Relaxed crystal structures

Ba3TiO5 (I4/mcm), relaxed in HSE06:
{"group": "I4/mcm", "cell": {"a": 7.318, "c": 11.867}, "sites": [["Ba", "4a", 0, 0, 0.25], ["Ba", "8h", 0.182, 0.682, 0], ["Ti", "4b", 0, 0.5, 0.25], ["O", "4c", 0, 0, 0], ["O", "16l", 0.1382, 0.6382, 0.3426]]}

InB3O5 (P212121), relaxed in HSE06:
{"group": "P2_12_12_1", "cell": {"a": 5.472, "b": 8.59, "c": 10.09}, "sites": [["In", "4a", 0.4187, 0.7359, -0.0356], ["B", "4a", 0.7553, 0.1327, 0.0285], ["B", "4a", 0.9293, 0.3568, 0.1465], ["B", "4a", 0.0482, 0.0805, 0.2043], ["O", "4a", 0.7497, 0.2834, 0.0628], ["O", "4a", 0.6207, 0.0677, 0.9319], ["O", "4a", 0.9036, 0.028, 0.1003], ["O", "4a", 0.045, 0.2352, 0.2365], ["O", "4a", 0.1815, 0.9781, 0.2745]]}

AgB3O5 (P212121), relaxed in HSE06:
{"group": "P2_12_12_1", "cell": {"a": 5.002, "b": 8.394, "c": 10.161}, "sites": [["Ag", "4a", 0.5032, 0.6745, 0.1613], ["B", "4a", 0.801, 0.1172, -0.0073], ["B", "4a", 0.981, 0.2809, 0.1714], ["B", "4a", 0.071, -0.0122, 0.1562], ["O", "4a", 0.7816, 0.2452, 0.0726], ["O", "4a", 0.6782, 0.1046, 0.875], ["O", "4a", 0.9373, -0.0187, 0.0367], ["O", "4a", 0.1185, 0.1311, 0.2133], ["O", "4a", 0.1522, 0.848, 0.2117]]}

CuB3O5 (P212121), relaxed in HSE06:
{"group": "P2_12_12_1", "cell": {"a": 4.687, "b": 8.198, "c": 9.934}, "sites": [["Cu", "4a", 0.498, 0.6648, 0.1731], ["B", "4a", 0.8311, 0.1134, -0.0191], ["B", "4a", 0.9985, 0.2625, 0.1778], ["B", "4a", 0.0999, -0.0339, 0.1452], ["O", "4a", 0.7932, 0.2322, 0.0733], ["O", "4a", 0.7046, 0.1129, 0.8589], ["O", "4a", 0.9795, -0.0282, 0.0178], ["O", "4a", 0.1543, 0.108, 0.2122], ["O", "4a", 0.1558, 0.816, 0.1996]]}

K3ReO5 (P3121), relaxed in HSE06:
{"group": "P3_121", "cell": {"a": 6.128, "c": 14.696}, "sites": [["K", "3a", 0.2874, 0, "1/3"], ["K", "6c", 0.064, 0.3686, 0.917], ["Re", "3b", 0.3743, 0, "5/6"], ["O", "3b", 0.6653, 0, "5/6"], ["O", "6c", 0.1517, 0.3063, 0.2568], ["O", "6c", 0.222, 0.7047, 0.7686]]}

Cs3ReO5 (P3121), relaxed in HSE06:
{"group": "P3_121", "cell": {"a": 6.645, "c": 16.002}, "sites": [["Cs", "3a", 0.2968, 0, "1/3"], ["Cs", "6c", 0.0551, 0.3618, 0.9166], ["Re", "3b", 0.3687, 0, "5/6"], ["O", "3b", 0.6381, 0, "5/6"], ["O", "6c", 0.144, 0.3035, 0.2473], ["O", "6c", 0.2378, 0.7315, 0.7713]]}

Na3ReO5 (P3121), relaxed in r2SCAN:
{"group": "P3_121", "cell": {"a": 5.492, "c": 13.564}, "sites": [["Na", "3a", 0.2772, 0, "1/3"], ["Na", "6c", 0.0755, 0.377, 0.9175], ["Re", "3b", 0.3773, 0, "5/6"], ["O", "3b", 0.7003, 0, "5/6"], ["O", "6c", 0.1605, 0.8372, 0.9405], ["O", "6c", 0.1675, 0.6609, 0.7705]]}

KAs3O5 (C2/m), relaxed in r2SCAN:
{"group": "C2/m", "cell": {"a": 5.283, "b": 14.831, "c": 9.589, "beta": 104.97}, "sites": [["K", "4g", 0, 0.1195, 0], ["As", "4i", 0.2413, 0, 0.708], ["As", "8j", 0.0866, 0.3061, 0.2938], ["O", "4i", 0.0094, 0, 0.7951], ["O", "8j", 0.0437, 0.4051, 0.1915], ["O", "8j", 0.2092, 0.2521, 0.8049]]}

Ba3HfO5 (P3121), relaxed in HSE06:
{"group": "P3_121", "cell": {"a": 6.208, "c": 15.108}, "sites": [["Ba", "3a", 0.2737, 0, "1/3"], ["Ba", "6c", 0.0755, 0.3772, 0.9175], ["Hf", "3b", 0.3802, 0, "5/6"], ["O", "3b", 0.7011, 0, "5/6"], ["O", "6c", 0.161, 0.8282, 0.9391], ["O", "6c", 0.1711, 0.6612, 0.7659]]}

Ba3TiO5 (P3121), relaxed in HSE06:
{"group": "P3_121", "cell": {"a": 6.109, "c": 14.645}, "sites": [["Ba", "3a", 0.2732, 0, "1/3"], ["Ba", "6c", 0.0737, 0.3801, 0.9176], ["Ti", "3b", 0.3857, 0, "5/6"], ["O", "3b", 0.6912, 0, "5/6"], ["O", "6c", 0.1593, 0.3211, 0.2628], ["O", "6c", 0.2089, 0.6728, 0.7633]]}

AgB3O5 (Pna21), relaxed in HSE06:
{"group": "Pna2_1", "cell": {"a": 9.181, "b": 7.922, "c": 5.116}, "sites": [["Ag", "4a", 0.0589, 0.0557, 0], ["B", "4a", 0.0133, 0.6437, 0.1374], ["B", "4a", 0.1772, 0.7205, 0.7853], ["B", "4a", 0.1791, 0.4274, 0.965], ["O", "4a", 0.069, 0.7639, 0.9652], ["O", "4a", 0.0768, 0.4916, 0.156], ["O", "4a", 0.1026, 0.3089, 0.787], ["O", "4a", 0.2025, 0.8386, 0.5978], ["O", "4a", 0.2416, 0.5667, 0.8045]]}

AgB3O5 (P212121), relaxed in HSE06:
{"group": "P2_12_12_1", "cell": {"a": 5.271, "b": 8.037, "c": 10.669}, "sites": [["Ag", "4a", 0.4637, 0.778, 0.9339], ["B", "4a", 0.7415, 0.1074, 0.0317], ["B", "4a", 0.9236, 0.3469, 0.1413], ["B", "4a", 0.0656, 0.0589, 0.1878], ["O", "4a", 0.7319, 0.2673, 0.0659], ["O", "4a", 0.5845, 0.0421, 0.9425], ["O", "4a", 0.9065, -0.0037, 0.0928], ["O", "4a", 0.0873, 0.2246, 0.2026], ["O", "4a", 0.1898, 0.9539, 0.2653]]}

AgB3O5 (P21212), relaxed in HSE06:
{"group": "P2_12_12", "cell": {"a": 5.01, "b": 5.231, "c": 6.964}, "sites": [["Ag", "2a", 0, 0, 0.0036], ["B", "2b", 0, 0.5, 0.6433], ["B", "4c", 0.1673, 0.6612, 0.3386], ["O", "2b", 0, 0.5, 0.2337], ["O", "4c", 0.1699, 0.3257, 0.7655], ["O", "4c", 0.1759, 0.6554, 0.5304]]}
